Relaxed crystal structures

Zn35CrO36 (P3m1), relaxed in r2SCAN:
{"group": "P3m1", "cell": {"a": 9.73, "c": 10.411}, "sites": [["Zn", "1a", 0, 0, 0], ["Zn", "1a", 0, 0, 0.4993], ["Zn", "1b", "1/3", "2/3", 0.4996], ["Zn", "1b", "1/3", "2/3", 0.9991], ["Zn", "1c", "2/3", "1/3", 0.4954], ["Zn", "3d", 0.2224, 0.7776, 0.2505], ["Zn", "3d", 0.2224, 0.7776, 0.7487], ["Zn", "3d", 0.5538, 0.4462, 0.2509], ["Zn", "3d", 0.5552, 0.4448, 0.7495], ["Zn", "3d", 0.8891, 0.1109, 0.2501], ["Zn", "3d", 0.8893, 0.1107, 0.7487], ["Zn", "6e", 0.0024, 0.332, 0.9982], ["Zn", "6e", 0.3334, 0.0002, 0.5001], ["Cr", "1c", "2/3", "1/3", 0.0066], ["O", "1a", 0, 0, 0.309], ["O", "1a", 0, 0, 0.81], ["O", "1b", "1/3", "2/3", 0.3094], ["O", "1b", "1/3", "2/3", 0.8093], ["O", "1c", "2/3", "1/3", 0.303], ["O", "1c", "2/3", "1/3", 0.8229], ["O", "3d", 0.2224, 0.7776, 0.0599], ["O", "3d", 0.2222, 0.7778, 0.559], ["O", "3d", 0.5563, 0.4437, 0.0563], ["O", "3d", 0.5567, 0.4433, 0.5601], ["O", "3d", 0.8885, 0.1115, 0.0595], ["O", "3d", 0.8889, 0.1111, 0.5589], ["O", "6e", 0.3335, 0.0001, 0.3092], ["O", "6e", 0.3337, 0.0004, 0.809]]}

Zn35NbO36 (Cm), relaxed in r2SCAN:
{"group": "Cm", "cell": {"a": 16.891, "b": 9.798, "c": 10.428, "beta": 90.01}, "sites": [["Zn", "2a", 0, 0, 0], ["Zn", "2a", 0.0004, 0, 0.4988], ["Zn", "2a", 0.1107, 0, 0.2477], ["Zn", "2a", 0.1111, 0, 0.7516], ["Zn", "2a", 0.3338, 0, 0.9993], ["Zn", "2a", 0.3354, 0, 0.501], ["Zn", "2a", 0.4445, 0, 0.2489], ["Zn", "2a", 0.4448, 0, 0.7512], ["Zn", "2a", 0.6665, 0, 0.9915], ["Zn", "2a", 0.7776, 0, 0.2481], ["Zn", "2a", 0.7822, 0, 0.7577], ["Zn", "4b", 0.1089, 0.3249, 0.7615], ["Zn", "4b", 0.1105, 0.3311, 0.2459], ["Zn", "4b", 0.1677, 0.1654, 0.0018], ["Zn", "4b", 0.1707, 0.1554, 0.4945], ["Zn", "4b", 0.2791, 0.1655, 0.2485], ["Zn", "4b", 0.2789, 0.1657, 0.7509], ["Zn", "4b", 0.3333, 0.3328, 0.0019], ["Zn", "4b", 0.3354, 0.3299, 0.4969], ["Zn", "4b", 0.4444, 0.3347, 0.2486], ["Zn", "4b", 0.4444, 0.3346, 0.7523], ["Zn", "4b", 0.4945, 0.1707, 0.4964], ["Zn", "4b", 0.4991, 0.1669, 0.0018], ["Nb", "2a", 0.6604, 0, 0.5224], ["O", "2a", 0.0001, 0, 0.3096], ["O", "2a", 0.0002, 0, 0.8096], ["O", "2a", 0.1113, 0, 0.0586], ["O", "2a", 0.1112, 0, 0.5605], ["O", "2a", 0.3339, 0, 0.3112], ["O", "2a", 0.334, 0, 0.8089], ["O", "2a", 0.4449, 0, 0.0596], ["O", "2a", 0.4481, 0, 0.5598], ["O", "2a", 0.6652, 0, 0.3289], ["O", "2a", 0.6655, 0, 0.7875], ["O", "2a", 0.7757, 0, 0.058], ["O", "2a", 0.776, 0, 0.5597], ["O", "4b", 0.0005, 0.3328, 0.3089], ["O", "4b", 0.1123, 0.3357, 0.0566], ["O", "4b", 0.1127, 0.326, 0.5574], ["O", "4b", 0.1669, 0.1674, 0.307], ["O", "4b", 0.1678, 0.1648, 0.8102], ["O", "4b", 0.2786, 0.1661, 0.0593], ["O", "4b", 0.2792, 0.1671, 0.5597], ["O", "4b", 0.3325, 0.3346, 0.3088], ["O", "4b", 0.3333, 0.3324, 0.8106], ["O", "4b", 0.4444, 0.3354, 0.5611], ["O", "4b", 0.4446, 0.3338, 0.0594], ["O", "4b", 0.499, 0.1673, 0.8101]]}

Zn35FeO36 (P3m1), relaxed in r2SCAN:
{"group": "P3m1", "cell": {"a": 9.712, "c": 10.435}, "sites": [["Zn", "1a", 0, 0, 0.0001], ["Zn", "1a", 0, 0, 0.4993], ["Zn", "1b", "1/3", "2/3", 0], ["Zn", "1b", "1/3", "2/3", 0.5], ["Zn", "1c", "2/3", "1/3", 0.9986], ["Zn", "3d", 0.1111, 0.8889, 0.2495], ["Zn", "3d", 0.111, 0.889, 0.7504], ["Zn", "3d", 0.4443, 0.5557, 0.2495], ["Zn", "3d", 0.4443, 0.5557, 0.7502], ["Zn", "3d", 0.7784, 0.2216, 0.2486], ["Zn", "3d", 0.7783, 0.2217, 0.7513], ["Zn", "6e", 0.0003, 0.3335, 0.9998], ["Zn", "6e", 0.0019, 0.334, 0.4994], ["Fe", "1c", "2/3", "1/3", 0.5008], ["O", "1a", 0, 0, 0.31], ["O", "1a", 0, 0, 0.8103], ["O", "1b", "1/3", "2/3", 0.3105], ["O", "1b", "1/3", "2/3", 0.8102], ["O", "1c", "2/3", "1/3", 0.3134], ["O", "1c", "2/3", "1/3", 0.8083], ["O", "3d", 0.1112, 0.8888, 0.06], ["O", "3d", 0.111, 0.889, 0.5604], ["O", "3d", 0.4445, 0.5555, 0.0601], ["O", "3d", 0.4447, 0.5553, 0.5602], ["O", "3d", 0.7765, 0.2235, 0.5591], ["O", "3d", 0.7775, 0.2225, 0.0598], ["O", "6e", 0.3334, 0.0001, 0.8098], ["O", "6e", 0.3336, 0.0004, 0.3103]]}

Zn35MoO36 (P3m1), relaxed in r2SCAN:
{"group": "P3m1", "cell": {"a": 9.773, "c": 10.416}, "sites": [["Zn", "1a", 0, 0, 0], ["Zn", "1a", 0, 0, 0.4979], ["Zn", "1b", "1/3", "2/3", 0.4988], ["Zn", "1b", "1/3", "2/3", 0.9978], ["Zn", "1c", "2/3", "1/3", 0.49], ["Zn", "3d", 0.2226, 0.7774, 0.251], ["Zn", "3d", 0.2228, 0.7772, 0.7471], ["Zn", "3d", 0.5503, 0.4497, 0.2583], ["Zn", "3d", 0.5555, 0.4445, 0.747], ["Zn", "3d", 0.8894, 0.1106, 0.2499], ["Zn", "3d", 0.8897, 0.1103, 0.7473], ["Zn", "6e", 0.0002, 0.3325, 0.501], ["Zn", "6e", 0.0067, 0.3296, 0.9944], ["Mo", "1c", "2/3", "1/3", 0.0249], ["O", "1a", 0, 0, 0.3074], ["O", "1a", 0, 0, 0.8101], ["O", "1b", "1/3", "2/3", 0.3082], ["O", "1b", "1/3", "2/3", 0.8084], ["O", "1c", "2/3", "1/3", 0.2835], ["O", "1c", "2/3", "1/3", 0.8312], ["O", "3d", 0.2224, 0.7776, 0.5578], ["O", "3d", 0.2227, 0.7773, 0.0596], ["O", "3d", 0.5547, 0.4453, 0.0565], ["O", "3d", 0.5577, 0.4423, 0.5567], ["O", "3d", 0.888, 0.112, 0.0584], ["O", "3d", 0.8893, 0.1107, 0.558], ["O", "6e", 0.0007, 0.3322, 0.3092], ["O", "6e", 0.3344, 0.0009, 0.8068]]}

Zn35MoO36 (Cm), relaxed in r2SCAN:
{"group": "Cm", "cell": {"a": 16.827, "b": 9.834, "c": 10.366, "beta": 89.98}, "sites": [["Zn", "2a", 0, 0, 0], ["Zn", "2a", 0.0007, 0, 0.5014], ["Zn", "2a", 0.1108, 0, 0.2491], ["Zn", "2a", 0.1121, 0, 0.7515], ["Zn", "2a", 0.3346, 0, 0.9993], ["Zn", "2a", 0.3381, 0, 0.502], ["Zn", "2a", 0.446, 0, 0.2502], ["Zn", "2a", 0.4468, 0, 0.751], ["Zn", "2a", 0.6655, 0, 0.989], ["Zn", "2a", 0.775, 0, 0.2511], ["Zn", "2a", 0.7817, 0, 0.7554], ["Zn", "4b", 0.1091, 0.3209, 0.7551], ["Zn", "4b", 0.1121, 0.3329, 0.2498], ["Zn", "4b", 0.1677, 0.1658, 0.0038], ["Zn", "4b", 0.1713, 0.1559, 0.495], ["Zn", "4b", 0.28, 0.1651, 0.2495], ["Zn", "4b", 0.2794, 0.1656, 0.7513], ["Zn", "4b", 0.3329, 0.3337, 0.003], ["Zn", "4b", 0.3337, 0.3312, 0.498], ["Zn", "4b", 0.4444, 0.3351, 0.25], ["Zn", "4b", 0.4443, 0.3344, 0.7519], ["Zn", "4b", 0.4982, 0.173, 0.4978], ["Zn", "4b", 0.4997, 0.1674, 0.0028], ["Mo", "2a", 0.6601, 0, 0.5292], ["O", "2a", -0.0001, 0, 0.3104], ["O", "2a", 0.0002, 0, 0.8089], ["O", "2a", 0.1114, 0, 0.0589], ["O", "2a", 0.1118, 0, 0.5607], ["O", "2a", 0.3349, 0, 0.3111], ["O", "2a", 0.3352, 0, 0.8081], ["O", "2a", 0.4459, 0, 0.0596], ["O", "2a", 0.4511, 0, 0.5587], ["O", "2a", 0.6634, 0, 0.3288], ["O", "2a", 0.664, 0, 0.7827], ["O", "2a", 0.7748, 0, 0.0585], ["O", "2a", 0.779, 0, 0.5598], ["O", "4b", 0.0004, 0.3319, 0.3079], ["O", "4b", 0.1129, 0.336, 0.0577], ["O", "4b", 0.1109, 0.3122, 0.5598], ["O", "4b", 0.1676, 0.1662, 0.3056], ["O", "4b", 0.1685, 0.1638, 0.8125], ["O", "4b", 0.2796, 0.1657, 0.0592], ["O", "4b", 0.2809, 0.1652, 0.5596], ["O", "4b", 0.332, 0.3351, 0.308], ["O", "4b", 0.3328, 0.3331, 0.8111], ["O", "4b", 0.4438, 0.3354, 0.5604], ["O", "4b", 0.4448, 0.3342, 0.0594], ["O", "4b", 0.4991, 0.1681, 0.8109]]}

Zn35MoO36 (P3m1), relaxed in r2SCANh:
{"group": "P3m1", "cell": {"a": 9.762, "c": 10.379}, "sites": [["Zn", "1a", 0, 0, 0], ["Zn", "1a", 0, 0, 0.4979], ["Zn", "1b", "1/3", "2/3", 0.4992], ["Zn", "1b", "1/3", "2/3", 0.9984], ["Zn", "1c", "2/3", "1/3", 0.4903], ["Zn", "3d", 0.2226, 0.7774, 0.2512], ["Zn", "3d", 0.2229, 0.7771, 0.7474], ["Zn", "3d", 0.5502, 0.4498, 0.2587], ["Zn", "3d", 0.5558, 0.4442, 0.7477], ["Zn", "3d", 0.8893, 0.1107, 0.25], ["Zn", "3d", 0.8896, 0.1104, 0.7475], ["Zn", "6e", 0.0001, 0.3325, 0.5013], ["Zn", "6e", 0.0065, 0.3299, 0.9947], ["Mo", "1c", "2/3", "1/3", 0.0267], ["O", "1a", 0, 0, 0.3069], ["O", "1a", 0, 0, 0.8098], ["O", "1b", "1/3", "2/3", 0.3083], ["O", "1b", "1/3", "2/3", 0.8086], ["O", "1c", "2/3", "1/3", 0.2825], ["O", "1c", "2/3", "1/3", 0.8318], ["O", "3d", 0.2223, 0.7777, 0.5577], ["O", "3d", 0.2226, 0.7774, 0.0594], ["O", "3d", 0.5546, 0.4454, 0.0566], ["O", "3d", 0.5576, 0.4424, 0.5567], ["O", "3d", 0.8881, 0.1119, 0.0581], ["O", "3d", 0.8894, 0.1106, 0.5578], ["O", "6e", 0.0008, 0.3321, 0.3092], ["O", "6e", 0.3342, 0.0008, 0.8067]]}

Zn35MnO36 (P3m1), relaxed in r2SCAN:
{"group": "P3m1", "cell": {"a": 9.716, "c": 10.434}, "sites": [["Zn", "1a", 0, 0, 0], ["Zn", "1a", 0, 0, 0.4998], ["Zn", "1b", "1/3", "2/3", 0.0003], ["Zn", "1b", "1/3", "2/3", 0.5001], ["Zn", "1c", "2/3", "1/3", 0.0007], ["Zn", "3d", 0.1111, 0.8889, 0.2501], ["Zn", "3d", 0.111, 0.889, 0.7499], ["Zn", "3d", 0.4444, 0.5556, 0.2503], ["Zn", "3d", 0.4444, 0.5556, 0.7499], ["Zn", "3d", 0.7783, 0.2217, 0.7522], ["Zn", "3d", 0.7785, 0.2215, 0.2486], ["Zn", "6e", 0.001, 0.3333, 0.5002], ["Zn", "6e", 0.0007, 0.3337, 0.0001], ["Mn", "1c", "2/3", "1/3", 0.5004], ["O", "1a", 0, 0, 0.1897], ["O", "1a", 0, 0, 0.6897], ["O", "1b", "1/3", "2/3", 0.1901], ["O", "1b", "1/3", "2/3", 0.6898], ["O", "1c", "2/3", "1/3", 0.191], ["O", "1c", "2/3", "1/3", 0.6961], ["O", "3d", 0.111, 0.889, 0.4397], ["O", "3d", 0.111, 0.889, 0.9396], ["O", "3d", 0.4445, 0.5555, 0.4402], ["O", "3d", 0.4443, 0.5557, 0.9396], ["O", "3d", 0.778, 0.222, 0.9417], ["O", "3d", 0.781, 0.219, 0.4378], ["O", "6e", 0.0009, 0.3339, 0.1895], ["O", "6e", 0.3334, 0.0002, 0.6901]]}

Zn35VO36 (P3m1), relaxed in r2SCAN:
{"group": "P3m1", "cell": {"a": 9.722, "c": 10.441}, "sites": [["Zn", "1a", 0, 0, 0], ["Zn", "1a", 0, 0, 0.4984], ["Zn", "1b", "1/3", "2/3", 0.4988], ["Zn", "1b", "1/3", "2/3", 0.9986], ["Zn", "1c", "2/3", "1/3", 0.5018], ["Zn", "3d", 0.111, 0.889, 0.2496], ["Zn", "3d", 0.1108, 0.8892, 0.7476], ["Zn", "3d", 0.4441, 0.5559, 0.2496], ["Zn", "3d", 0.4441, 0.5559, 0.7483], ["Zn", "3d", 0.7789, 0.2211, 0.2509], ["Zn", "3d", 0.779, 0.221, 0.746], ["Zn", "6e", 0.0005, 0.3337, 0.4988], ["Zn", "6e", 0.0038, 0.3346, 0.9999], ["V", "1c", "2/3", "1/3", 0.9959], ["O", "1a", 0, 0, 0.1889], ["O", "1a", 0, 0, 0.6883], ["O", "1b", "1/3", "2/3", 0.188], ["O", "1b", "1/3", "2/3", 0.6886], ["O", "1c", "2/3", "1/3", 0.1805], ["O", "1c", "2/3", "1/3", 0.6931], ["O", "3d", 0.1112, 0.8888, 0.4389], ["O", "3d", 0.1108, 0.8892, 0.9381], ["O", "3d", 0.4445, 0.5555, 0.4388], ["O", "3d", 0.4449, 0.5551, 0.9384], ["O", "3d", 0.775, 0.225, 0.9408], ["O", "3d", 0.7771, 0.2229, 0.4391], ["O", "6e", 0.3334, 0.0001, 0.6892], ["O", "6e", 0.3339, 0.0006, 0.1885]]}

CuZn35O36 (P3m1), relaxed in r2SCAN:
{"group": "P3m1", "cell": {"a": 9.714, "c": 10.403}, "sites": [["Cu", "1a", 0, 0, 0], ["Zn", "1a", 0, 0, 0.4976], ["Zn", "1b", "1/3", "2/3", 0.4967], ["Zn", "1b", "1/3", "2/3", 0.9959], ["Zn", "1c", "2/3", "1/3", 0.4966], ["Zn", "1c", "2/3", "1/3", 0.9963], ["Zn", "3d", 0.1111, 0.8889, 0.7482], ["Zn", "3d", 0.1116, 0.8884, 0.2453], ["Zn", "3d", 0.4444, 0.5556, 0.2464], ["Zn", "3d", 0.4445, 0.5555, 0.7466], ["Zn", "3d", 0.7776, 0.2224, 0.2467], ["Zn", "3d", 0.7779, 0.2221, 0.7463], ["Zn", "6e", 0.0002, 0.3332, 0.4964], ["Zn", "6e", 0.3337, 0.0003, 0.9964], ["O", "1a", 0, 0, 0.1822], ["O", "1a", 0, 0, 0.6873], ["O", "1b", "1/3", "2/3", 0.1865], ["O", "1b", "1/3", "2/3", 0.6867], ["O", "1c", "2/3", "1/3", 0.1866], ["O", "1c", "2/3", "1/3", 0.6867], ["O", "3d", 0.1107, 0.8893, 0.4351], ["O", "3d", 0.1125, 0.8875, 0.9378], ["O", "3d", 0.4444, 0.5556, 0.4367], ["O", "3d", 0.4445, 0.5555, 0.9366], ["O", "3d", 0.7778, 0.2222, 0.4369], ["O", "3d", 0.7776, 0.2224, 0.9364], ["O", "6e", 0.0003, 0.3331, 0.6864], ["O", "6e", 0.3336, 0.0003, 0.1868]]}
